Relaxed structures from a DFT study of a Si dangling bond (backed by two Si and one Ge, a centre of the Pb family) near the interface of SiO2 on Si0.75Ge0.25(001) strained to Si

They can include metastable forms and reference structures, such as a clean host or a free molecule. Learned potentials proposed many of the starting structures, and made any amorphous part.

A reaction's end (Ge20H7O70Si113, net moment 1 μB), relaxed in r2SCAN:
210
Lattice="10.8886 0 0 0 10.8886 0 0.5327 0.1803 30.2467" pbc="T T T"
O 2.826 8.218 0.136
O 8.337 2.734 0.224
Si 4.415 4.132 0.616
Si 1.671 7.12 0.574
Si 3.943 9.341 0.616
Si 1.295 1.293 0.686
Si 7.259 1.591 0.74
Si 7.465 7.397 0.728
Si 9.153 9.124 0.718
Si 9.458 3.797 0.81
Si 2.825 5.434 1.821
Si 8.335 5.545 1.937
Si 0.106 8.224 1.939
Si 5.594 8.222 1.914
Si 2.836 0.06 1.955
Si 5.693 2.79 2.033
Si 8.302 10.87 2.065
Si 0.058 2.622 2.15
Si 4.217 6.795 3.23
Si 4.226 1.425 3.304
Si 1.512 4.089 3.287
Si 9.711 6.827 3.347
Si 1.478 9.573 3.32
Si 7.013 4.174 3.37
Si 6.864 9.57 3.378
Si 9.624 1.295 3.491
Si 2.883 8.19 4.623
Si 2.884 2.784 4.683
Si 8.323 2.776 4.748
Ge 0.153 5.429 4.727
Ge 5.546 5.468 4.716
Si 8.309 8.208 4.681
Ge 5.521 0.04 4.759
Ge 0.134 10.842 4.816
Ge 1.528 1.42 6.123
Ge 6.943 1.429 6.143
Si 4.199 4.102 6.127
Si 9.674 4.079 6.145
Ge 1.549 6.852 6.096
Ge 6.956 6.862 6.117
Si 4.167 9.518 6.108
Si 9.619 9.498 6.163
Si 11.02 2.748 7.531
Si 5.555 2.774 7.511
Si 8.317 5.447 7.486
Si 2.881 5.472 7.515
Si 5.556 8.216 7.5
Si 11.019 8.172 7.495
Si 2.859 10.894 7.494
Si 8.301 10.907 7.518
Si 4.202 1.393 8.837
Si 9.666 6.811 8.842
Si 1.492 9.538 8.846
Si 9.64 1.392 8.891
Si 1.522 4.092 8.862
Si 6.955 4.1 8.855
Si 4.217 6.858 8.886
Si 6.926 9.557 8.87
Si 2.892 2.75 10.224
Ge 11.016 5.432 10.24
Si 2.869 8.245 10.247
Si 8.313 8.181 10.183
Si 8.283 2.76 10.263
Ge 5.591 5.455 10.25
Ge 5.537 10.931 10.254
Ge 11.007 10.876 10.253
Ge 1.547 1.381 11.634
Si 4.234 4.075 11.636
Si 9.641 4.094 11.647
Ge 1.521 6.84 11.631
Si 9.612 9.494 11.607
Ge 6.884 1.434 11.708
Ge 6.992 6.852 11.655
Si 4.176 9.605 11.683
Si 11.034 2.737 12.96
Si 2.939 5.457 12.986
Si 10.953 8.142 12.987
Si 5.58 8.251 12.967
Si 8.248 10.832 12.963
Si 8.345 5.457 13.066
Si 2.855 10.948 13.143
Si 5.497 2.798 13.161
Si 9.642 1.311 14.205
Si 1.534 4.107 14.238
Si 4.297 6.874 14.318
Si 1.436 9.457 14.321
Si 6.968 4.151 14.448
Si 6.915 9.521 14.406
Si 9.679 6.818 14.467
Si 4.134 1.475 14.613
Si 8.362 2.66 15.612
Si 2.847 8.135 15.646
Si 10.914 10.797 15.586
Ge 11.157 5.405 15.754
Ge 5.765 5.723 15.814
Si 8.3 8.216 15.808
Ge 5.589 10.899 15.871
O 1.079 0.927 16.366
Si 3.546 2.527 16.758
Si 10.017 3.683 16.876
Si 7.297 1.205 17.098
Si 1.857 6.572 17.085
Si 3.981 9.548 17.092
Si 9.417 9.798 17.084
Si 4.322 4.638 17.248
Si 0.689 2.09 17.456
Ge 6.983 7.137 17.501
H 2.169 10.824 17.471
H 4.357 1.622 17.615
O 3.055 5.607 17.646
O 8.356 10.945 17.627
O 2.159 2.727 17.653
O 2.871 10.386 17.977
H 9.578 4.112 18.21
O 6.83 2.16 18.343
O 1.125 7.25 18.37
O 10.021 9.023 18.4
O 5.242 4.369 18.576
Si 5.391 8.548 18.616
O 11.005 1.263 18.729
Si 10.688 7.737 19.143
Si 6.453 3.489 19.188
O 9.65 6.484 19.221
O 7.746 4.462 19.344
Si 8.089 6.057 19.436
O 5.938 9.869 19.456
O 4.796 7.528 19.762
Si 10.879 1.303 20.336
O 5.947 3.017 20.628
O 11.127 8.212 20.623
O 9.309 1.262 20.773
O 0.705 2.662 20.806
O 0.695 10.86 20.943
O 7.777 6.444 20.998
Si 5.639 10.417 20.961
O 4.633 0.786 21.055
O 3.312 3.03 21.159
Si 4.577 7.675 21.364
Si 4.738 2.35 21.458
O 1.61 5.001 21.583
Si 10.962 9.505 21.58
O 7.038 10.91 21.58
Si 1.824 3.382 21.713
O 3.045 7.298 21.703
O 4.957 9.196 21.786
O 9.37 9.744 21.813
Si 8.593 0.276 21.853
O 5.516 6.666 22.199
Si 7.029 6.154 22.415
Si 2.322 6.107 22.522
O 7.02 4.583 22.843
O 5.188 2.584 23
O 0.797 9.228 22.99
O 1.574 2.823 23.207
O 8.747 0.944 23.307
O 3.453 5.282 23.335
O 1.307 6.732 23.606
O 7.682 7.009 23.624
Si 6.214 3.546 23.81
H 2.031 3.217 23.958
Si 0.66 8.11 24.146
O 10.008 7.817 24.455
Si 8.077 1.23 24.738
O 7.209 2.595 24.656
O 5.362 4.432 24.868
Si 3.921 5.152 24.864
Si 8.589 7.269 24.936
O 7.156 10.838 25.156
O 2.77 4.206 25.519
O 1.371 8.632 25.483
O 4.017 6.603 25.554
O 8.76 5.862 25.736
O 9.295 1.463 25.774
O 7.963 8.406 25.916
O 5.435 8.847 25.937
H 2.821 10.63 26.047
Si 6.873 9.583 26.151
O 0.753 2.714 26.357
Si 4.528 7.691 26.641
Si 2.139 9.47 26.631
Si 2.029 3.593 26.815
Si 10.155 2.272 26.868
O 9.369 3.655 27.211
Si 8.974 5.232 27.213
O 3.241 8.445 27.276
O 3.098 2.649 27.572
O 5.273 4.186 27.631
O 1.077 9.998 27.737
O 6.916 10.205 27.652
O 1.612 4.826 27.764
O 5.383 6.865 27.753
O 5.364 1.48 27.945
O 10.17 6.076 27.938
O 7.591 5.396 28.023
O 10.363 1.242 28.109
Si 4.558 2.851 28.232
Si 6.011 5.476 28.307
Si 6.146 0.273 28.705
Si 0.585 5.566 28.764
Si 11.028 10.803 28.778
O 9.918 9.783 29.387
O 1.397 6.763 29.485
H 7.713 7.345 29.541
O 5.093 10.245 29.526
O 7.218 0.981 29.678
O 4.423 3.142 29.822
O 10.941 4.48 29.829
H 2.349 2.423 29.949
O 5.772 5.389 29.916
O 0.984 0.351 30.083

A reaction's end (Ge20H7O70Si113, net moment 1 μB), relaxed in r2SCAN:
210
Lattice="10.8886 0 0 0 10.8886 0 0.5327 0.1803 30.2467" pbc="T T T"
O 2.826 8.212 0.136
O 8.34 2.724 0.232
Si 4.412 4.13 0.625
Si 1.668 7.117 0.58
Si 3.947 9.334 0.613
Si 1.293 1.296 0.696
Si 7.261 1.581 0.746
Si 7.465 7.393 0.744
Si 9.154 9.118 0.733
Si 9.455 3.794 0.821
Si 2.823 5.431 1.832
Si 5.593 8.219 1.925
Si 2.839 0.056 1.954
Si 5.695 2.786 2.037
Si 8.334 5.54 1.951
Si 0.108 8.219 1.951
Si 8.303 10.866 2.078
Si 0.06 2.625 2.163
Si 4.216 6.791 3.242
Si 4.228 1.42 3.308
Si 1.513 4.088 3.304
Si 1.483 9.57 3.327
Si 7.013 4.167 3.381
Si 9.713 6.822 3.359
Si 6.864 9.567 3.391
Si 9.626 1.293 3.502
Si 2.884 8.188 4.636
Si 2.89 2.777 4.693
Ge 0.153 5.428 4.744
Ge 5.547 5.463 4.726
Si 8.31 8.204 4.692
Ge 5.522 0.039 4.771
Si 8.325 2.772 4.763
Ge 0.138 10.837 4.824
Ge 1.534 1.412 6.133
Si 4.204 4.095 6.139
Ge 1.55 6.851 6.113
Ge 6.959 6.856 6.127
Si 4.169 9.516 6.121
Ge 6.944 1.427 6.159
Si 9.676 4.075 6.162
Si 9.623 9.493 6.173
Si 0.141 2.742 7.54
Si 5.562 2.774 7.532
Si 8.317 5.446 7.503
Si 2.883 5.464 7.524
Si 5.558 8.211 7.51
Si 11.018 8.171 7.514
Si 2.861 10.889 7.512
Si 8.307 10.903 7.529
Si 4.201 1.395 8.853
Si 9.653 1.387 8.899
Si 1.527 4.086 8.877
Si 6.964 4.101 8.883
Si 4.219 6.848 8.892
Si 9.665 6.807 8.864
Si 1.494 9.531 8.868
Si 6.93 9.552 8.878
Si 8.309 8.179 10.203
Si 2.897 2.753 10.251
Si 8.315 2.764 10.275
Ge 11.017 5.42 10.255
Ge 5.587 5.456 10.273
Si 2.864 8.217 10.258
Ge 5.541 10.927 10.255
Ge 11.015 10.879 10.276
Si 9.619 9.488 11.622
Ge 1.548 1.391 11.666
Ge 6.91 1.433 11.688
Si 4.234 4.081 11.673
Si 9.668 4.082 11.69
Ge 1.529 6.807 11.657
Ge 6.989 6.85 11.681
Si 4.177 9.585 11.667
Si 11.055 2.741 13.036
Si 2.928 5.444 13.049
Si 10.954 8.12 12.991
Si 5.566 8.254 12.982
Si 8.254 10.841 12.963
Si 5.551 2.801 13.144
Si 8.345 5.449 13.083
Si 2.872 10.924 13.122
Si 9.629 1.308 14.239
Si 1.435 9.447 14.301
Si 1.569 4.08 14.4
Si 4.278 6.898 14.356
Si 6.903 9.548 14.395
Si 4.198 1.442 14.545
Si 6.984 4.156 14.491
Si 9.659 6.819 14.482
Si 10.914 10.764 15.576
Si 8.385 2.669 15.682
Si 2.825 8.183 15.693
Ge 11.101 5.436 15.812
Ge 5.779 5.763 15.837
Si 8.272 8.232 15.782
Si 3.038 2.994 15.937
Ge 5.598 10.935 15.875
O 1.093 0.873 16.325
Si 10.087 3.63 16.964
Si 7.306 1.181 17.129
Si 4.214 4.628 17.077
Si 1.825 6.605 17.118
Si 3.995 9.63 17.052
Si 9.415 9.773 17.064
Si 0.823 2.018 17.438
O 2.328 2.642 17.436
Ge 6.943 7.211 17.492
O 8.38 10.928 17.632
O 3.031 5.629 17.65
O 5.017 4.003 18.349
H 9.653 3.992 18.327
O 6.805 2.032 18.429
O 9.99 8.982 18.387
O 1.122 7.249 18.452
Si 5.34 8.614 18.612
O 11.212 1.25 18.777
Si 6.317 3.42 19.102
Si 10.62 7.697 19.149
O 7.545 4.489 19.155
O 9.598 6.434 19.188
Si 8.008 6.045 19.372
O 5.95 9.896 19.459
H 2.318 8.784 19.741
O 4.832 7.538 19.756
O 2.88 9.567 19.784
H 2.329 10.253 20.182
Si 10.884 1.317 20.352
O 5.834 3.104 20.596
O 11.041 8.207 20.635
O 9.297 1.256 20.704
O 0.642 2.678 20.892
O 4.587 0.802 21.033
O 7.76 6.351 20.963
Si 5.617 10.445 20.951
O 0.653 10.85 20.996
O 3.239 3.009 21.226
Si 4.602 7.702 21.359
Si 4.692 2.364 21.46
O 6.994 0.129 21.561
O 1.593 5.03 21.61
Si 10.868 9.492 21.607
O 3.067 7.306 21.7
Si 8.554 0.324 21.818
Si 1.771 3.41 21.782
O 5.026 9.203 21.815
O 9.285 9.762 21.801
O 5.524 6.669 22.192
Si 7.025 6.123 22.397
Si 2.346 6.125 22.535
O 7.005 4.56 22.851
O 5.187 2.564 22.992
O 0.713 9.218 23.006
O 8.751 0.995 23.267
O 1.502 2.89 23.284
O 3.467 5.278 23.337
O 1.354 6.759 23.633
O 7.717 6.979 23.589
Si 6.203 3.524 23.817
H 1.971 3.282 24.028
Si 0.654 8.106 24.177
O 10.023 7.754 24.507
Si 8.092 1.228 24.718
O 7.196 2.575 24.666
O 5.35 4.402 24.879
Si 3.923 5.146 24.871
Si 8.578 7.229 24.934
O 7.196 10.813 25.125
O 2.757 4.222 25.529
O 1.371 8.675 25.487
O 4.037 6.6 25.552
O 9.319 1.46 25.744
O 8.715 5.823 25.741
O 7.947 8.377 25.898
O 5.432 8.857 25.936
Si 6.882 9.576 26.136
H 2.845 10.64 26.092
O 0.757 2.716 26.376
Si 4.539 7.689 26.642
Si 2.151 9.477 26.654
Si 2.035 3.592 26.832
Si 10.156 2.26 26.865
O 9.355 3.631 27.215
Si 8.967 5.209 27.219
O 3.244 8.43 27.277
O 3.114 2.644 27.567
O 5.282 4.185 27.64
O 6.929 10.213 27.631
O 5.402 6.865 27.749
O 1.63 4.818 27.793
O 1.092 9.99 27.767
O 10.18 6.056 27.914
O 5.374 1.477 27.955
O 10.352 1.218 28.097
O 7.6 5.384 28.057
Si 4.568 2.848 28.239
Si 6.017 5.475 28.32
Si 6.159 0.263 28.703
Si 0.583 5.562 28.77
Si 11.024 10.796 28.791
O 9.918 9.771 29.399
O 1.384 6.766 29.492
O 5.109 10.223 29.518
H 7.715 7.343 29.555
O 7.229 0.964 29.683
O 4.425 3.141 29.827
O 10.927 4.482 29.833
O 5.76 5.395 29.925
H 2.348 2.422 29.954
O 0.964 0.364 30.097

A reaction's end (Ge20H7O70Si113, net moment 1 μB), relaxed in r2SCAN:
210
Lattice="10.8886 0 0 0 10.8886 0 0.5327 0.1803 30.2467" pbc="T T T"
O 2.829 8.219 0.135
O 8.339 2.734 0.223
Si 4.415 4.135 0.612
Si 1.674 7.121 0.577
Si 3.947 9.342 0.616
Si 1.298 1.293 0.685
Si 7.261 1.591 0.738
Si 7.467 7.398 0.732
Si 9.156 9.124 0.721
Si 9.46 3.797 0.814
Si 2.828 5.435 1.824
Si 8.337 5.546 1.94
Si 0.109 8.225 1.942
Si 5.596 8.223 1.917
Si 2.839 0.062 1.956
Si 5.695 2.792 2.031
Si 8.303 10.872 2.066
Si 0.06 2.621 2.152
Si 4.219 6.797 3.234
Si 4.227 1.429 3.305
Si 1.513 4.09 3.289
Si 1.48 9.576 3.323
Si 7.013 4.175 3.372
Si 9.713 6.829 3.351
Si 6.866 9.573 3.381
Si 9.623 1.297 3.494
Si 2.885 8.194 4.628
Si 2.885 2.787 4.686
Ge 0.154 5.432 4.731
Ge 5.548 5.471 4.72
Si 8.31 8.211 4.685
Ge 5.523 0.044 4.762
Si 8.324 2.779 4.752
Ge 0.134 10.845 4.819
Ge 1.527 1.425 6.126
Ge 6.943 1.433 6.148
Si 4.2 4.106 6.131
Si 9.675 4.083 6.15
Ge 1.55 6.855 6.101
Ge 6.957 6.866 6.121
Si 4.168 9.523 6.113
Si 9.621 9.501 6.168
Si 0.133 2.754 7.537
Si 5.556 2.778 7.516
Si 2.882 5.476 7.52
Si 8.317 5.452 7.492
Si 0.132 8.176 7.501
Si 5.558 8.22 7.505
Si 2.857 10.901 7.497
Si 8.303 10.911 7.523
Si 4.197 1.402 8.841
Si 9.666 6.816 8.849
Si 9.641 1.397 8.897
Si 1.524 4.098 8.871
Si 6.955 4.105 8.861
Si 4.219 6.862 8.891
Si 1.493 9.543 8.852
Si 6.927 9.562 8.875
Si 2.896 2.76 10.238
Ge 11.017 5.438 10.249
Si 8.315 8.186 10.191
Si 8.283 2.766 10.268
Ge 5.592 5.46 10.259
Si 2.871 8.249 10.253
Ge 5.531 10.935 10.252
Ge 11.01 10.882 10.259
Ge 1.55 1.387 11.643
Ge 1.522 6.848 11.64
Si 9.613 9.503 11.614
Ge 6.872 1.442 11.704
Si 4.235 4.088 11.656
Si 9.644 4.097 11.655
Ge 6.993 6.856 11.664
Si 4.179 9.609 11.689
Si 11.03 2.734 12.972
Si 2.936 5.471 13.006
Si 10.96 8.156 12.997
Si 5.581 8.253 12.978
Si 8.229 10.838 12.953
Si 8.349 5.463 13.074
Si 2.86 10.951 13.15
Si 5.502 2.805 13.175
Si 9.623 1.301 14.195
Si 1.534 4.107 14.249
Si 4.295 6.892 14.344
Si 1.442 9.47 14.336
Si 6.923 9.521 14.411
Si 6.983 4.152 14.462
Si 9.687 6.825 14.469
Si 4.141 1.472 14.622
Si 8.396 2.675 15.63
Si 10.928 10.83 15.582
Si 2.846 8.163 15.678
Ge 11.162 5.416 15.76
Ge 5.771 5.724 15.823
Si 8.328 8.234 15.813
Ge 5.611 10.909 15.875
O 1.032 1.081 16.225
Si 3.555 2.507 16.767
Si 10.045 3.704 16.916
Si 7.323 1.215 17.101
Si 1.861 6.578 17.094
Si 4.001 9.575 17.108
Si 9.452 9.82 17.097
Si 4.318 4.631 17.247
Si 0.716 2.088 17.454
Ge 7.009 7.135 17.496
H 4.421 1.639 17.617
O 3.054 5.602 17.649
O 8.373 10.951 17.639
O 2.2 2.669 17.717
O 2.84 10.439 17.926
H 9.56 4.159 18.222
O 6.843 2.16 18.351
O 1.131 7.244 18.387
O 10.026 9.023 18.416
O 5.239 4.361 18.578
Si 5.416 8.538 18.605
O 11.018 1.216 18.697
H 3.121 10.936 18.701
Si 6.455 3.489 19.189
O 9.655 6.486 19.243
Si 10.693 7.737 19.155
O 7.742 4.466 19.359
Si 8.093 6.059 19.445
O 5.952 9.864 19.455
O 4.812 7.526 19.758
Si 10.88 1.291 20.302
O 5.945 3.01 20.627
O 11.136 8.211 20.636
O 9.314 1.257 20.752
O 0.709 2.655 20.76
O 0.706 10.858 20.933
O 4.63 0.774 21.01
O 7.774 6.445 21.007
Si 5.655 10.409 20.957
O 3.305 3.007 21.148
Si 4.736 2.338 21.446
Si 4.584 7.67 21.359
O 1.614 4.997 21.555
Si 10.967 9.508 21.583
O 7.04 10.921 21.586
Si 1.814 3.377 21.685
O 3.048 7.296 21.688
Si 8.6 0.285 21.846
O 4.961 9.194 21.781
O 9.376 9.752 21.812
O 5.512 6.662 22.205
Si 7.024 6.145 22.419
Si 2.319 6.104 22.502
O 7.006 4.571 22.839
O 5.184 2.556 22.99
O 0.799 9.239 22.996
O 1.545 2.822 23.177
O 8.754 0.961 23.296
O 3.443 5.276 23.321
O 1.298 6.731 23.579
O 7.674 6.994 23.634
Si 6.202 3.529 23.803
H 1.988 3.219 23.934
Si 0.656 8.105 24.138
O 10.003 7.814 24.438
Si 8.081 1.229 24.731
O 7.199 2.584 24.653
O 5.342 4.411 24.856
Si 3.91 5.148 24.852
Si 8.591 7.261 24.937
O 7.172 10.826 25.143
O 2.752 4.215 25.509
O 4.024 6.601 25.537
O 1.365 8.608 25.483
O 8.772 5.856 25.738
O 9.297 1.466 25.767
O 7.969 8.399 25.919
O 5.441 8.844 25.926
H 2.809 10.616 26.027
Si 6.88 9.579 26.146
O 0.753 2.712 26.356
Si 4.533 7.687 26.628
Si 2.135 9.458 26.623
Si 2.029 3.594 26.813
Si 10.156 2.269 26.867
O 9.371 3.651 27.215
Si 8.98 5.229 27.216
O 3.246 8.44 27.263
O 3.106 2.651 27.56
O 5.282 4.183 27.625
O 6.917 10.208 27.643
O 5.387 6.861 27.74
O 1.079 9.989 27.732
O 1.616 4.823 27.768
O 5.365 1.478 27.944
O 10.176 6.074 27.941
O 7.596 5.397 28.023
O 10.364 1.233 28.102
Si 4.562 2.852 28.227
Si 6.015 5.475 28.303
Si 6.15 0.272 28.703
Si 0.59 5.564 28.769
Si 11.033 10.797 28.775
O 9.923 9.78 29.389
O 1.403 6.763 29.486
H 7.715 7.346 29.544
O 5.1 10.241 29.526
O 7.223 0.981 29.674
O 4.424 3.147 29.816
O 10.946 4.479 29.834
O 5.77 5.392 29.91
H 2.353 2.427 29.952
O 0.994 0.351 30.074

A reaction's end (Ge20H7O70Si113, net moment 1 μB), relaxed in HSE06:
210
Lattice="10.8886 0 0 0 10.8886 0 0.5327 0.1803 30.2467" pbc="T T T"
O 2.835 8.204 0.165
O 8.337 2.725 0.263
Si 4.42 4.137 0.635
Si 1.678 7.11 0.601
Si 3.953 9.327 0.637
Si 1.299 1.284 0.708
Si 7.262 1.579 0.764
Si 9.455 3.791 0.845
Si 7.476 7.392 0.774
Si 9.166 9.12 0.752
Si 2.835 5.432 1.851
Si 5.6 8.215 1.944
Si 2.835 0.042 1.972
Si 5.693 2.782 2.048
Si 8.337 5.536 1.976
Si 0.114 8.212 1.966
Si 8.306 10.864 2.092
Si 0.066 2.616 2.172
Si 4.225 1.416 3.316
Si 1.52 4.081 3.31
Si 4.222 6.791 3.258
Si 1.485 9.56 3.343
Si 7.011 4.161 3.393
Si 9.717 6.819 3.373
Si 6.87 9.564 3.402
Si 9.628 1.291 3.513
Si 2.888 8.184 4.648
Si 2.892 2.773 4.701
Ge 0.159 5.421 4.75
Ge 5.548 5.459 4.738
Si 8.314 8.202 4.7
Ge 5.523 0.037 4.777
Si 8.327 2.769 4.769
Ge 0.138 10.832 4.833
Ge 1.535 1.409 6.139
Si 4.204 4.09 6.147
Ge 1.552 6.845 6.12
Ge 6.961 6.854 6.134
Si 4.171 9.513 6.127
Ge 6.945 1.423 6.163
Si 9.678 4.071 6.165
Si 9.622 9.489 6.181
Si 0.14 2.74 7.542
Si 5.562 2.771 7.535
Si 8.32 5.441 7.505
Si 2.885 5.458 7.529
Si 5.558 8.209 7.513
Si 11.018 8.166 7.516
Si 2.863 10.884 7.515
Si 8.307 10.899 7.532
Si 4.201 1.393 8.852
Si 9.651 1.385 8.898
Si 1.527 4.082 8.876
Si 6.965 4.097 8.88
Si 4.218 6.846 8.891
Si 9.665 6.804 8.862
Si 1.494 9.527 8.865
Si 6.931 9.549 8.877
Si 2.896 2.75 10.245
Si 8.309 8.176 10.197
Si 8.312 2.76 10.271
Ge 11.017 5.419 10.252
Ge 5.587 5.453 10.267
Si 2.862 8.215 10.253
Ge 5.541 10.925 10.253
Ge 11.014 10.875 10.269
Si 9.617 9.485 11.614
Ge 1.547 1.387 11.658
Ge 6.909 1.431 11.687
Si 4.232 4.077 11.663
Si 9.664 4.08 11.681
Ge 1.528 6.806 11.655
Ge 6.986 6.849 11.674
Si 4.172 9.584 11.659
Si 11.05 2.739 13.02
Si 2.929 5.439 13.038
Si 10.95 8.123 12.985
Si 5.558 8.252 12.969
Si 8.255 10.834 12.954
Si 5.544 2.799 13.136
Si 8.342 5.446 13.071
Si 2.87 10.919 13.114
Si 9.631 1.305 14.223
Si 4.274 6.896 14.342
Si 1.434 9.448 14.296
Si 1.564 4.075 14.379
Si 6.895 9.543 14.378
Si 4.19 1.439 14.534
Si 6.978 4.156 14.475
Si 9.65 6.82 14.465
Si 10.907 10.763 15.566
Si 8.379 2.665 15.653
Si 2.823 8.177 15.679
Ge 11.097 5.434 15.78
Ge 5.775 5.765 15.823
Si 8.254 8.223 15.764
Si 3.024 2.99 15.918
Ge 5.595 10.931 15.856
O 1.072 0.854 16.348
Si 10.078 3.633 16.927
Si 3.997 9.622 17.04
Si 9.397 9.765 17.033
Si 7.303 1.182 17.105
Si 4.203 4.623 17.054
Si 1.817 6.598 17.096
Si 0.808 2.026 17.429
O 2.312 2.644 17.412
Ge 6.934 7.207 17.486
O 3.022 5.624 17.625
O 8.374 10.927 17.6
O 5.015 3.999 18.317
H 9.631 4.01 18.281
O 9.976 8.966 18.347
O 6.804 2.04 18.398
O 1.103 7.239 18.423
Si 5.336 8.614 18.612
O 11.194 1.304 18.788
Si 6.309 3.42 19.078
O 7.535 4.488 19.141
Si 10.608 7.695 19.123
O 9.588 6.434 19.182
Si 8.003 6.038 19.368
O 5.94 9.898 19.453
H 2.311 8.786 19.704
O 2.86 9.574 19.723
O 4.84 7.542 19.763
H 2.316 10.255 20.133
Si 10.877 1.337 20.362
O 5.817 3.105 20.568
O 11.033 8.223 20.598
O 9.295 1.272 20.724
O 0.638 2.684 20.925
Si 5.612 10.45 20.942
O 4.587 0.808 21.022
O 7.761 6.333 20.959
O 0.645 10.856 20.973
O 3.234 3.008 21.233
Si 4.689 2.368 21.446
Si 4.613 7.708 21.363
O 6.992 11.015 21.549
O 1.598 5.03 21.637
Si 10.859 9.498 21.577
O 3.084 7.298 21.701
Si 8.548 0.322 21.817
Si 1.773 3.412 21.803
O 5.011 9.217 21.806
O 9.279 9.765 21.774
O 5.551 6.702 22.206
Si 7.042 6.129 22.401
Si 2.354 6.133 22.547
O 6.993 4.572 22.861
O 5.196 2.566 22.971
O 0.697 9.22 22.976
O 8.739 0.964 23.277
O 1.518 2.888 23.303
O 3.471 5.293 23.355
O 1.363 6.784 23.633
O 7.763 6.971 23.584
Si 6.198 3.52 23.812
H 1.969 3.292 24.048
Si 0.664 8.133 24.167
O 10.045 7.777 24.537
Si 8.088 1.227 24.723
O 7.195 2.571 24.65
O 5.334 4.372 24.883
Si 3.924 5.142 24.885
Si 8.599 7.241 24.941
O 7.191 10.825 25.155
O 1.401 8.734 25.449
O 2.746 4.235 25.543
O 4.061 6.589 25.567
O 9.319 1.479 25.736
O 8.739 5.842 25.757
O 7.946 8.387 25.889
O 5.436 8.853 25.962
H 2.873 10.664 26.141
Si 6.881 9.579 26.153
O 0.763 2.713 26.394
Si 4.542 7.683 26.657
Si 2.16 9.49 26.656
Si 2.037 3.594 26.846
Si 10.157 2.261 26.866
O 9.363 3.636 27.217
Si 8.978 5.215 27.229
O 3.235 8.419 27.269
O 3.127 2.655 27.572
O 5.306 4.177 27.655
O 6.922 10.211 27.651
O 1.626 4.806 27.818
O 5.395 6.858 27.769
O 1.083 9.979 27.761
O 10.188 6.05 27.937
O 5.37 1.474 27.988
O 10.344 1.204 28.084
O 7.608 5.396 28.055
Si 4.575 2.853 28.254
Si 6.027 5.474 28.332
Si 6.16 0.261 28.727
Si 0.586 5.554 28.795
Si 11.025 10.792 28.788
O 9.931 9.772 29.42
O 1.396 6.748 29.52
H 7.732 7.333 29.587
O 5.119 10.222 29.551
O 7.23 0.964 29.702
O 4.417 3.162 29.836
O 10.923 4.485 29.861
O 5.778 5.391 29.936
H 2.388 2.414 29.992
O 0.976 0.378 30.078
